Relaxed point defects in Bi7Ta3O18 (P1)

Each is one defect in a periodic cell, named by the atoms that it adds and removes. Nearby atoms may have rearranged, and its site needn't be the most stable one. Unless it was free, the lattice is the bulk crystal's, which may come from another functional.

Bi in place of one O atom (Bi29O71Ta12, charge -1), loosely relaxed in r2SCAN:
112
Lattice="-6.6452 -7.6147 0.0371 -6.6654 7.6114 0.032 1.1461 3.792 -16.2097" pbc="T T T"
Bi -9.131 1.804 -15.812
Bi -2.476 5.807 -15.839
Bi -2.424 2.152 -15.629
Bi -9.078 5.468 -15.6
O -4.62 -1.661 -15.087
O -4.627 1.649 -15.088
O -4.65 6.024 -15.133
O -4.646 9.199 -15.133
O -7.479 -0.005 -15.019
O -7.831 3.552 -14.878
O -1.181 4.073 -14.918
O -7.389 7.619 -14.941
O -4.225 3.8 -13.588
O -2.579 6.035 -13.569
O -9.224 1.577 -13.529
O -10.861 3.81 -13.536
O -2.561 1.573 -13.366
O -9.215 6.048 -13.347
Ta -4.605 5.692 -13.076
Ta -4.549 -1.909 -13.022
Bi -7.704 -0.001 -12.963
Ta -11.247 1.917 -13.032
Ta -4.566 1.911 -13.032
O 0.21 2.322 -12.87
Bi -7.706 7.621 -12.896
O -4.962 0.001 -12.802
Bi -8.072 3.691 -12.785
Bi -1.409 3.919 -12.816
O -6.451 5.29 -12.811
O -4.986 7.611 -12.803
O -6.435 -2.222 -12.715
O -6.454 2.212 -12.718
O -10.553 2.182 -11.279
O -3.897 5.41 -11.326
O -3.953 -2.235 -11.242
O -3.987 2.268 -11.247
O -7.964 -2.295 -9.904
O -2.881 0.002 -9.879
O -7.961 2.288 -9.854
O -1.324 2.292 -9.946
O -9.483 0.004 -9.832
O -7.966 5.347 -9.812
Bi -6.284 -3.784 -9.727
Bi -6.268 3.805 -9.747
Ta -3.16 -1.898 -9.462
Bi -6.555 0.039 -9.532
Ta -3.139 1.901 -9.506
Ta -3.15 5.729 -9.51
Bi -6.564 7.578 -9.536
Ta -9.819 1.902 -9.445
O -5.208 -1.635 -8.983
O -11.83 1.613 -8.979
O -5.187 1.646 -8.989
O -10.117 3.803 -9.018
O -3.484 3.817 -8.986
O -5.174 5.975 -9.045
O -6.693 -3.837 -7.673
O -6.539 3.793 -7.659
O -2.896 1.575 -7.565
O -9.529 -1.557 -7.54
O -2.925 -1.591 -7.523
O -6.912 0.118 -7.467
O -9.538 1.613 -7.505
O -6.937 7.545 -7.482
Bi -8.554 3.8 -6.674
Bi -2.155 3.818 -6.711
Bi -5.58 -1.911 -6.512
Bi -12.26 1.936 -6.517
Bi -5.413 1.919 -6.539
Bi -5.402 5.684 -6.489
O -4.46 -3.798 -6.286
Bi -8.786 0.043 -6.17
Bi -2.127 -0.03 -6.21
O -4.233 3.836 -5.633
O -11.047 -0.093 -5.478
O -4.405 0.065 -5.531
O -7.411 2.234 -5.455
O -0.997 2.254 -5.478
O -7.405 5.386 -5.456
O -7.67 -2.234 -5.43
O -5.419 -2.21 -4.06
Bi -10.502 3.799 -4.068
O -5.414 -5.402 -4.048
O -6.916 -0.01 -3.789
O -6.924 7.63 -3.79
O -2.607 -1.486 -3.738
O -9.267 1.489 -3.695
O -5.425 2.158 -3.57
O -5.43 5.461 -3.591
Ta -0.762 1.902 -3.474
Ta -7.418 -1.894 -3.431
Bi -4.342 -0.065 -3.372
O -2.613 1.483 -3.405
Ta -7.403 1.881 -3.364
Ta -7.413 5.742 -3.366
O -9.267 -1.483 -3.323
Bi -10.998 0.07 -3.329
Bi -4.039 3.813 -3.29
O -7.656 3.81 -3.058
O -7.625 -3.804 -2.968
O -6.988 -5.996 -1.519
O -6.976 -1.606 -1.52
O -7.333 6.07 -1.451
O -7.334 1.556 -1.449
Bi -3.84 -3.783 -1.337
O -4.613 3.83 -0.992
O -11.236 -0.074 -0.483
O -4.577 0.099 -0.517
Bi -6.69 -3.797 -0.379
Bi -6.793 3.82 -0.253
Bi -6.683 -7.555 0.019
Bi -6.691 -0.037 0.014

Bi in place of one O atom (Bi29O71Ta12, charge -3), loosely relaxed in r2SCAN:
112
Lattice="-6.6452 -7.6147 0.0371 -6.6654 7.6114 0.032 1.1461 3.792 -16.2097" pbc="T T T"
Bi -5.287 3.62 -16.083
Bi -8.359 5.485 -15.876
Bi -2.378 5.761 -15.821
Bi -9.042 1.865 -15.704
Bi -1.556 2.123 -15.703
O -4.691 5.983 -15.136
O -4.587 9.126 -15.13
O -5.082 -1.597 -15.015
O -5.237 1.587 -15
O -0.762 4.498 -15.014
O -7.655 0.003 -14.853
O -7.309 7.583 -14.862
O -7.725 3.412 -14.774
O -9.196 5.734 -13.841
O -11.081 3.732 -13.59
O -4.404 3.651 -13.617
O -2.624 5.792 -13.633
O -9.261 1.616 -13.456
O -3.014 0.95 -13.339
Ta -4.701 -2.003 -13.145
Ta -4.714 1.746 -13.093
Bi -1.481 3.739 -13.082
Ta -4.628 5.606 -13.106
Ta -4.697 9.422 -13.099
Bi -7.96 7.332 -12.908
O -5.392 -0.12 -12.752
Bi -7.751 -0.005 -12.782
O -6.485 5.219 -12.751
O -4.925 7.511 -12.784
O -6.555 9.701 -12.831
Bi -8.141 3.619 -12.73
O -6.391 -2.47 -12.411
O -6.628 2.05 -12.432
O -3.626 -1.991 -11.497
O -3.841 5.369 -11.367
O -10.631 2.188 -11.306
O -4.047 2.24 -11.267
O -9.525 0.05 -9.895
O -2.806 0.086 -9.855
Bi -6.299 -3.659 -9.796
O -1.388 2.42 -9.815
O -7.994 -2.223 -9.667
O -8.022 2.372 -9.697
Bi -6.195 3.905 -9.695
O -7.96 5.383 -9.688
Ta -3.192 -1.825 -9.563
Ta -3.217 1.971 -9.564
Bi -6.666 7.645 -9.575
Bi -6.622 0.083 -9.519
Ta -9.873 1.952 -9.504
Ta -3.228 5.786 -9.514
O -5.209 -1.56 -9.256
O -10.266 3.878 -9.175
O -5.242 6.053 -9.176
O -3.646 3.877 -9.053
O -11.877 1.632 -8.989
O -5.216 1.642 -8.955
O -6.391 -3.792 -7.662
O -3.044 -1.494 -7.594
O -6.326 3.82 -7.587
O -9.706 -1.485 -7.521
O -9.71 1.61 -7.533
O -3.054 1.653 -7.517
O -6.937 7.702 -7.515
O -6.878 0.073 -7.448
Bi -8.542 3.842 -6.802
Bi -1.973 3.849 -6.81
Bi -12.034 1.967 -6.676
Bi -5.27 1.945 -6.569
Bi -5.404 -1.935 -6.379
Bi -2.088 0.009 -6.275
Bi -5.297 5.673 -6.312
Bi -8.734 0.073 -6.189
O -4.142 -3.783 -6.065
O -4.017 3.845 -5.772
O -7.657 -2.19 -5.47
O -4.336 0.001 -5.45
O -0.978 2.332 -5.499
O -7.642 5.408 -5.501
O -10.974 0.004 -5.403
O -7.704 2.312 -5.448
O -5.43 -2.213 -4.041
O -5.437 5.389 -4.03
O -7.02 7.662 -3.97
O -7.025 0.033 -3.927
O -5.442 2.234 -3.854
O -5.408 -5.382 -3.827
Bi -10.481 3.796 -3.689
Ta -0.742 1.934 -3.522
Ta -7.429 -1.859 -3.422
O -2.609 -1.449 -3.372
O -2.669 1.548 -3.397
Ta -7.381 1.911 -3.401
Bi -3.982 3.801 -3.362
Ta -7.39 5.764 -3.432
O -9.299 -1.475 -3.299
Bi -4.292 0.015 -3.296
Bi -10.995 0.09 -3.258
O -9.313 1.532 -3.299
O -7.715 -3.775 -3.061
O -7.68 3.849 -3.025
O -6.694 6.103 -1.711
O -7.054 -6.019 -1.569
O -6.917 -1.549 -1.596
O -6.969 1.62 -1.561
O -4.63 3.833 -1.185
Bi -4.324 -3.655 -0.845
Bi -6.635 3.813 -0.379
O -4.312 -0.049 -0.336
O -10.957 0.143 -0.323
Bi -7.09 -3.83 -0.215
Bi -6.539 -7.465 0.006

Bi in place of one O atom (Bi29O71Ta12, charge +2, atomic moments summing to 0.7 μB), loosely relaxed in r2SCAN:
112
Lattice="-6.6452 -7.6147 0.0371 -6.6654 7.6114 0.032 1.1461 3.792 -16.2097" pbc="T T T"
Bi -5.546 3.846 -16.149
Bi -9.088 1.893 -15.838
Bi -9.188 5.691 -15.796
Bi -2.583 5.844 -15.786
Bi -2.145 2.238 -15.557
O -4.761 -1.67 -15.207
O -4.636 9.26 -15.167
O -4.3 1.769 -15.095
O -4.747 6.031 -15.129
O -7.407 0.348 -14.95
O -8.007 4.006 -14.991
O -7.443 7.799 -15.048
O -1.336 4.103 -14.757
O -9.212 1.778 -13.585
O -10.948 3.89 -13.557
O -9.252 6.112 -13.63
O -4.221 3.943 -13.516
O -2.641 6.296 -13.521
O -2.406 1.854 -13.4
Ta -4.614 -1.829 -13.093
Ta -11.245 2.005 -13.051
Ta -4.536 2.003 -13.119
Ta -4.577 5.796 -13.027
Bi -7.643 7.662 -12.982
O -4.923 0.098 -12.904
Bi -7.741 0.202 -12.929
O -6.416 2.403 -12.909
Bi -8.068 3.913 -12.859
O -5.096 7.72 -12.86
O 0.22 2.428 -12.79
O -6.489 5.478 -12.801
O -6.46 -2.087 -12.722
Bi -1.419 3.94 -12.647
O -3.847 -2.132 -11.36
O -10.488 2.149 -11.31
O -3.918 2.193 -11.295
O -3.926 5.497 -11.276
O -2.788 -0.03 -9.861
O -9.413 -0.031 -9.821
O -1.303 2.296 -9.812
Bi -6.171 -3.865 -9.709
O -7.946 -2.361 -9.736
O -7.919 2.265 -9.732
Bi -6.094 3.804 -9.674
O -7.932 5.276 -9.686
Ta -3.12 -1.933 -9.544
Bi -6.584 -0.029 -9.521
Ta -9.76 1.864 -9.491
Ta -3.127 1.862 -9.533
Bi -6.556 7.511 -9.525
Ta -3.137 5.703 -9.448
O -10.211 3.772 -9.095
O -3.57 3.777 -9.072
O -5.179 -1.67 -9.023
O -11.816 1.553 -9.004
O -5.164 1.554 -8.985
O -5.179 5.939 -8.995
O -6.316 -3.903 -7.619
O -3.036 -1.616 -7.554
O -6.271 3.695 -7.576
O -9.585 -1.613 -7.479
O -9.627 1.535 -7.513
O -2.99 1.561 -7.532
O -6.863 7.646 -7.452
O -6.808 -0.01 -7.433
Bi -8.505 3.722 -6.792
Bi -1.968 3.764 -6.778
Bi -5.212 -1.979 -6.689
Bi -12.024 1.804 -6.639
Bi -5.288 1.818 -6.626
Bi -5.291 5.547 -6.304
Bi -2.057 -0.06 -6.239
Bi -8.714 0.008 -6.182
O -10.641 3.778 -5.833
O -3.944 3.755 -5.662
O -10.977 -0.12 -5.454
O -4.369 -0.129 -5.503
O -0.936 2.183 -5.548
O -7.612 5.299 -5.487
O -7.621 -2.342 -5.368
O -7.602 2.196 -5.432
O -7.034 7.519 -3.985
O -5.434 -5.508 -3.924
O -5.472 5.295 -3.914
O -7.08 -0.092 -3.843
O -5.477 2.102 -3.682
Bi -10.453 3.514 -3.681
Ta -0.769 1.815 -3.602
O -5.519 -2.431 -3.495
Ta -7.559 -1.968 -3.471
O -9.372 1.436 -3.459
O -2.667 1.42 -3.491
Ta -7.482 5.642 -3.462
O -2.67 -1.589 -3.442
Bi -4.322 -0.035 -3.354
Ta -7.409 1.811 -3.404
Bi -3.997 3.734 -3.352
Bi -11.09 -0.049 -3.308
O -9.415 -1.639 -3.236
O -7.807 -3.932 -2.971
O -7.761 3.731 -3.04
O -6.92 -6.264 -1.69
O -6.981 5.964 -1.592
O -7.114 -1.562 -1.494
O -7.221 1.554 -1.468
Bi -5.176 -2.795 -1.327
O -4.559 3.871 -0.941
O -4.565 0.201 -0.472
Bi -7.375 -4.427 -0.408
O -11.26 0.044 -0.438
Bi -6.724 3.823 -0.337
Bi -6.682 7.495 -0.034

Bi in place of one O atom (Bi29O71Ta12, charge +4, atomic moments summing to 0.7 μB), loosely relaxed in r2SCAN:
112
Lattice="-6.6452 -7.6147 0.0371 -6.6654 7.6114 0.032 1.1461 3.792 -16.2097" pbc="T T T"
Bi -5.574 3.912 -16.094
Bi -2.467 5.67 -15.951
Bi -9.108 1.847 -15.933
Bi -9.075 5.593 -15.834
Bi -1.963 1.786 -15.4
O -4.576 -1.702 -15.204
O -7.379 -0.05 -15.213
O -4.235 1.539 -15.169
O -4.596 5.935 -15.209
O -4.559 9.208 -15.189
O -7.989 3.883 -15.046
O -1.297 3.773 -14.863
O -7.267 7.644 -14.935
O -9.085 1.607 -13.669
O -2.498 6.063 -13.675
O -10.787 3.785 -13.558
O -4.132 3.793 -13.58
O -9.12 5.975 -13.613
O -2.345 1.592 -13.34
Ta -4.481 1.875 -13.189
Ta -4.496 -1.943 -13.101
Bi -7.594 -0.002 -13.105
Ta -11.165 1.887 -13.093
O -6.374 2.225 -13.12
Ta -4.424 5.671 -13.089
O -4.918 -0.03 -12.96
O -6.365 -2.272 -12.858
Bi -8.022 3.71 -12.923
O -6.363 5.317 -12.898
Bi -7.501 7.361 -12.871
O -4.943 7.582 -12.897
O -6.341 9.911 -12.813
Bi -1.327 3.796 -12.742
O -10.4 2.097 -11.351
O -3.823 -2.134 -11.336
O -3.946 2.127 -11.344
O -3.747 5.447 -11.35
O -1.321 2.347 -9.852
O -9.384 -0.011 -9.772
O -2.77 0.003 -9.812
Bi -6.212 -3.776 -9.704
O -7.908 2.28 -9.716
Bi -6.158 3.897 -9.69
O -7.935 5.339 -9.692
O -7.934 -2.297 -9.604
Ta -3.146 1.914 -9.587
Ta -3.128 -1.894 -9.518
Bi -6.649 -0.009 -9.545
Ta -9.751 1.905 -9.518
Bi -6.613 7.586 -9.548
Ta -3.168 5.737 -9.448
O -10.193 3.8 -9.098
O -3.602 3.808 -9.107
O -5.193 6 -9.148
O -5.186 -1.632 -9.008
O -11.824 1.597 -9.026
O -5.172 1.566 -9.011
O -6.297 -3.873 -7.608
O -6.316 3.793 -7.592
O -3.057 -1.598 -7.517
O -9.695 1.576 -7.508
O -3.02 1.653 -7.542
O -6.884 7.688 -7.475
O -9.746 -1.586 -7.437
O -6.839 0.018 -7.449
Bi -11.958 1.832 -6.753
Bi -5.248 1.889 -6.793
Bi -5.247 -1.918 -6.692
Bi -8.553 3.79 -6.723
Bi -1.985 3.807 -6.748
Bi -2.059 -0.009 -6.26
Bi -5.24 5.627 -6.294
Bi -8.744 0.053 -6.179
O -10.7 3.728 -5.805
O -3.969 3.856 -5.668
O -4.369 0.003 -5.635
O -10.981 -0.072 -5.394
O -1.036 2.31 -5.39
O -7.779 -2.244 -5.314
O -7.822 2.272 -5.295
O -7.896 5.39 -5.325
O -5.608 5.39 -3.923
O -7.147 0.003 -3.768
O -0.593 0.016 -3.804
O -5.587 -2.347 -3.675
Bi -10.603 3.492 -3.691
O -5.575 -5.471 -3.601
O -5.618 2.26 -3.58
Bi -4.51 0.321 -3.522
Ta -0.903 1.931 -3.491
Ta -7.62 -1.915 -3.426
O -2.846 1.669 -3.401
Ta -7.647 5.706 -3.359
O -9.52 1.487 -3.305
Ta -7.588 1.885 -3.336
Bi -4.06 3.859 -3.345
Bi -11.201 -0.062 -3.23
O -9.452 -1.525 -3.058
O -2.825 -1.536 -3.082
O -7.865 -3.804 -2.854
O -7.872 3.792 -2.904
Bi -4.802 -2.023 -1.671
O -6.963 -1.586 -1.462
O -6.973 5.994 -1.512
O -7.309 -6.013 -1.377
O -7.395 1.573 -1.364
O -4.482 3.774 -0.929
O -4.695 0.157 -0.716
O -11.251 0.034 -0.516
Bi -6.641 3.787 -0.358
Bi -6.823 -4.086 -0.336
Bi -6.702 7.564 0.008

Bi in place of one O atom (Bi29O71Ta12, charge -2, atomic moments summing to 0.7 μB), loosely relaxed in r2SCAN:
112
Lattice="-6.6452 -7.6147 0.0371 -6.6654 7.6114 0.032 1.1461 3.792 -16.2097" pbc="T T T"
Bi -5.34 3.646 -16.154
Bi -1.746 2.041 -15.92
Bi -8.387 5.504 -15.796
Bi -9.112 1.898 -15.683
Bi -2.422 5.738 -15.744
O -4.621 6.014 -15.12
O -4.619 9.157 -15.113
O -5.238 -1.644 -15.012
O -5.216 1.609 -15.024
O -7.33 7.606 -14.916
O -7.671 0.031 -14.839
O -1.033 4.223 -14.835
O -7.821 3.448 -14.723
O -9.307 5.909 -13.817
O -4.404 3.744 -13.632
O -11.114 3.758 -13.579
O -2.774 1.41 -13.512
O -2.613 5.941 -13.501
O -9.297 1.597 -13.407
Ta -4.665 -1.944 -13.152
Ta -4.659 1.843 -13.132
Ta -4.663 5.662 -13.073
Ta -4.734 9.476 -13.072
O 0.046 2.147 -12.882
Bi -7.941 7.555 -12.939
O -5.1 -0.056 -12.78
Bi -7.809 0.053 -12.77
Bi -1.441 3.914 -12.803
O -6.523 5.278 -12.773
O -5.019 7.561 -12.779
Bi -8.104 3.666 -12.654
O -6.557 2.128 -12.483
O -6.414 -2.35 -12.387
O -3.673 -2.101 -11.448
O -10.702 2.204 -11.285
O -3.982 2.217 -11.289
O -3.927 5.353 -11.344
O -9.544 0.024 -9.945
O -2.813 0.047 -9.865
O -8.002 -2.285 -9.759
O -8.029 2.342 -9.789
O -1.361 2.383 -9.843
Bi -6.215 -3.707 -9.746
Bi -6.13 3.902 -9.688
O -7.952 5.339 -9.691
Ta -3.162 -1.862 -9.566
Ta -3.181 1.944 -9.567
Bi -6.624 7.62 -9.556
Bi -6.573 0.059 -9.532
Ta -9.852 1.922 -9.494
Ta -3.199 5.771 -9.505
O -5.197 -1.599 -9.186
O -10.256 3.839 -9.127
O -3.629 3.849 -9.056
O -5.228 6.016 -9.121
O -11.87 1.613 -8.961
O -5.192 1.626 -8.969
O -6.415 -3.814 -7.64
O -9.628 -1.497 -7.55
O -3.01 -1.536 -7.577
O -9.636 1.58 -7.557
O -6.332 3.791 -7.588
O -6.851 0.076 -7.452
O -3.005 1.627 -7.539
O -6.92 7.675 -7.493
Bi -8.534 3.829 -6.809
Bi -1.991 3.818 -6.794
Bi -12.077 1.935 -6.616
Bi -5.312 1.919 -6.567
Bi -5.384 -1.945 -6.423
Bi -2.094 0.003 -6.276
Bi -5.323 5.64 -6.277
Bi -8.715 0.054 -6.194
O -4.144 -3.812 -6.086
O -4.016 3.82 -5.731
O -7.639 -2.202 -5.48
O -4.347 -0.01 -5.493
O -7.601 2.292 -5.469
O -0.942 2.301 -5.523
O -7.588 5.374 -5.484
O -10.97 -0.026 -5.43
O -5.414 -2.231 -4.053
O -5.418 5.386 -3.98
O -5.401 -5.415 -3.901
O -6.978 0.011 -3.906
O -6.985 7.635 -3.94
O -5.416 2.205 -3.807
Bi -10.473 3.782 -3.767
Ta -7.418 -1.879 -3.455
O -2.65 1.534 -3.46
Ta -0.733 1.912 -3.523
O -2.594 -1.474 -3.394
O -9.288 1.51 -3.415
Ta -7.369 1.897 -3.41
Bi -3.961 3.783 -3.355
Ta -7.382 5.751 -3.41
O -9.281 -1.49 -3.328
Bi -4.298 0.007 -3.338
Bi -10.977 0.08 -3.293
O -7.698 -3.795 -3.069
O -7.655 3.827 -3.022
O -6.738 6.059 -1.652
O -7.061 -6.033 -1.574
O -6.937 -1.574 -1.591
O -7.021 1.597 -1.549
O -4.578 3.809 -1.121
Bi -4.408 -3.836 -0.986
O -4.393 -0.034 -0.437
Bi -6.616 3.824 -0.397
O -11.056 0.158 -0.254
Bi -7.136 -3.795 -0.225
Bi -6.567 -7.465 0.035

Bi in place of one Ta atom (Bi29O72Ta11, charge -2), loosely relaxed in r2SCAN:
112
Lattice="-6.6452 -7.6147 0.0371 -6.6654 7.6114 0.032 1.1461 3.792 -16.2097" pbc="T T T"
Bi -9.025 1.893 -16.15
Bi -5.425 3.755 -16.129
Bi -5.506 -3.826 -15.997
Bi -2.29 5.7 -15.983
Bi -8.946 5.699 -15.946
O -7.352 7.458 -15.252
O -4.396 -1.605 -15.204
O -7.236 -0.064 -15.2
O -4.474 1.517 -15.213
O -1.206 3.871 -15.159
O -4.426 5.906 -15.217
O -4.36 9.17 -15.232
O -7.869 3.804 -15.109
O -8.987 5.978 -13.675
O -2.329 5.982 -13.719
O -8.973 1.574 -13.581
O -3.95 3.749 -13.622
O -10.601 3.767 -13.583
O -2.334 1.567 -13.511
Ta -4.333 1.84 -13.259
Ta -10.998 1.854 -13.191
Ta -4.357 5.653 -13.157
Bi -7.527 7.601 -13.175
O -6.254 9.834 -13.184
Ta -4.339 -1.948 -13.137
Bi -7.479 0 -13.142
O -6.25 2.205 -13.067
Bi -1.289 3.722 -13.06
O -6.192 -2.363 -12.959
Bi -7.901 3.708 -13.012
O -4.758 7.568 -12.961
O -4.758 -0.05 -12.909
O -6.206 5.249 -12.95
O -3.62 -2.154 -11.39
O -3.644 5.452 -11.41
O -10.511 2.128 -11.339
O -3.897 2.135 -11.345
O -9.453 0.028 -9.813
O -2.797 0.027 -9.781
O -1.353 2.346 -9.789
Bi -6.265 -3.705 -9.655
O -8.006 2.35 -9.709
Bi -6.252 3.913 -9.661
O -7.959 -2.24 -9.593
Bi -6.7 -0.001 -9.553
Ta -3.193 1.945 -9.587
Bi -6.709 7.605 -9.552
Ta -3.226 -1.856 -9.463
Ta -9.84 1.927 -9.535
O -7.97 5.373 -9.498
Ta -3.218 5.76 -9.484
O -5.231 -1.591 -9.268
O -5.233 6.025 -9.265
O -10.301 3.824 -9.116
O -3.638 3.847 -9.14
O -11.874 1.592 -9.018
O -5.222 1.601 -9.027
O -6.32 -3.866 -7.566
O -6.311 3.729 -7.567
O -3.214 -1.579 -7.495
O -9.767 -1.519 -7.497
O -6.92 0.067 -7.489
O -9.793 1.596 -7.508
O -3.123 1.681 -7.531
O -6.869 7.744 -7.474
Bi -5.262 1.898 -6.764
Bi -11.933 1.866 -6.739
Bi -8.677 3.834 -6.729
Bi -2.07 3.831 -6.694
Bi -5.232 -1.96 -6.247
Bi -8.777 -0.027 -6.169
Bi -2.036 0.06 -6.158
Bi -5.389 5.639 -6.17
O -4.139 3.787 -5.847
O -10.706 3.854 -5.765
O -7.864 5.448 -5.525
O -10.942 -0.069 -5.372
O -4.202 -0.189 -5.301
O -8.187 -2.185 -5.191
O -7.939 2.413 -5.192
O -1.412 2.369 -5.248
O -0.538 0.202 -4.156
O -5.715 -2.315 -3.962
O -5.446 5.351 -3.929
O -7.291 -0.002 -3.81
O -5.666 2.29 -3.592
O -5.651 -5.354 -3.482
Bi -4.018 3.735 -3.368
Bi -4.101 -3.856 -3.339
Ta -7.641 -1.898 -3.282
Ta -7.614 1.911 -3.326
Ta -0.966 1.888 -3.311
Bi -11.144 0.047 -3.161
Bi -7.649 5.754 -3.229
Bi -4.621 0.067 -3.143
O -9.552 1.526 -3.084
O -2.896 1.469 -3.037
O -7.892 -3.797 -2.808
O -9.453 -1.483 -2.744
O -3.212 -1.569 -2.555
O -7.982 3.641 -2.526
O -6.875 -1.603 -1.483
O -7.279 -6.258 -1.407
O -7.167 1.455 -1.374
O -4.466 3.953 -1.19
O -4.352 -3.798 -1.093
O -7.562 5.937 -0.878
O -11.249 -0.098 -0.647
O -4.489 0.05 -0.637
Bi -6.652 3.705 -0.419
Bi -6.51 -3.793 -0.349
Bi -3.239 -1.84 -0.316

Bi in place of one Ta atom (Bi29O72Ta11, charge -1, atomic moments summing to 0.9 μB), loosely relaxed in r2SCAN:
112
Lattice="-6.6452 -7.6147 0.0371 -6.6654 7.6114 0.032 1.1461 3.792 -16.2097" pbc="T T T"
Bi -9.002 1.892 -16.091
Bi -5.413 3.759 -16.131
Bi -5.466 -3.792 -16.022
Bi -8.923 5.696 -15.958
Bi -2.254 5.694 -16
O -7.31 7.519 -15.26
O -4.387 -1.617 -15.235
O -7.24 -0.045 -15.218
O -4.394 1.54 -15.248
O -1.184 3.841 -15.174
O -4.41 5.911 -15.24
O -4.373 9.181 -15.243
O -7.847 3.827 -15.121
O -8.973 5.988 -13.689
O -2.312 5.987 -13.73
O -8.961 1.588 -13.63
O -10.598 3.775 -13.597
O -3.926 3.761 -13.626
O -2.312 1.578 -13.515
Ta -4.304 1.851 -13.268
Bi -7.458 0.01 -13.155
Ta -10.989 1.865 -13.191
Ta -4.329 5.663 -13.164
Bi -7.502 7.613 -13.183
O -6.236 9.839 -13.154
Ta -4.326 -1.941 -13.15
O -6.23 2.214 -13.127
Bi -1.268 3.728 -13.077
O -6.185 -2.341 -12.994
O -4.751 -0.039 -12.954
Bi -7.862 3.733 -13.023
O -6.183 5.259 -12.978
O -4.733 7.575 -12.98
O -3.64 -2.141 -11.39
O -3.895 2.123 -11.351
O -3.646 5.467 -11.4
O -10.472 2.113 -11.345
O -9.464 0.016 -9.759
O -2.812 0.019 -9.769
O -1.369 2.336 -9.754
O -8.012 2.335 -9.674
Bi -6.292 -3.717 -9.647
Ta -3.212 1.934 -9.582
Bi -6.276 3.904 -9.644
O -7.981 -2.25 -9.541
Ta -3.241 -1.865 -9.465
Bi -6.715 -0.012 -9.54
Ta -9.85 1.92 -9.526
O -7.989 5.366 -9.5
Ta -3.242 5.745 -9.475
Bi -6.73 7.594 -9.539
O -5.246 -1.607 -9.242
O -5.251 6.013 -9.243
O -10.308 3.817 -9.106
O -3.659 3.833 -9.131
O -11.882 1.583 -9.008
O -5.233 1.588 -9.016
O -6.332 -3.873 -7.555
O -6.327 3.741 -7.551
O -3.221 -1.58 -7.483
O -9.83 -1.548 -7.456
O -6.924 0.054 -7.472
O -9.795 1.609 -7.48
O -3.136 1.664 -7.511
O -6.899 7.711 -7.462
Bi -5.284 1.889 -6.752
Bi -11.952 1.862 -6.733
Bi -8.708 3.804 -6.712
Bi -2.067 3.806 -6.682
Bi -5.255 -1.965 -6.278
Bi -8.788 -0.039 -6.164
Bi -2.085 0.05 -6.168
Bi -5.348 5.631 -6.203
O -10.746 3.821 -5.788
O -4.132 3.796 -5.814
O -7.985 5.416 -5.424
O -10.954 -0.095 -5.347
O -4.262 -0.134 -5.343
O -8.139 -2.197 -5.212
O -1.384 2.328 -5.239
O -7.952 2.385 -5.186
O -5.705 -2.312 -3.956
O -0.611 0.129 -4.026
O -5.528 5.344 -3.89
O -7.283 0.001 -3.809
O -5.671 2.27 -3.566
O -5.675 -5.368 -3.496
Bi -4.114 -3.862 -3.371
Ta -7.635 -1.898 -3.293
Ta -7.63 1.897 -3.318
Ta -0.974 1.901 -3.287
Bi -4.024 3.726 -3.334
Bi -4.618 0.087 -3.174
Bi -7.656 5.716 -3.248
Bi -11.139 0.021 -3.136
O -9.556 1.516 -3.062
O -2.927 1.53 -3.028
O -7.911 -3.79 -2.81
O -9.464 -1.487 -2.806
O -3.125 -1.545 -2.624
O -7.997 3.667 -2.556
O -6.902 -1.589 -1.488
O -7.3 -6.171 -1.367
O -7.189 1.474 -1.365
O -4.357 -3.749 -1.132
O -4.403 3.903 -1.141
O -7.41 6.005 -1.06
O -4.479 0.029 -0.669
O -11.202 -0.048 -0.623
Bi -6.501 -3.776 -0.356
Bi -6.602 3.699 -0.403
Bi -3.254 -1.842 -0.33
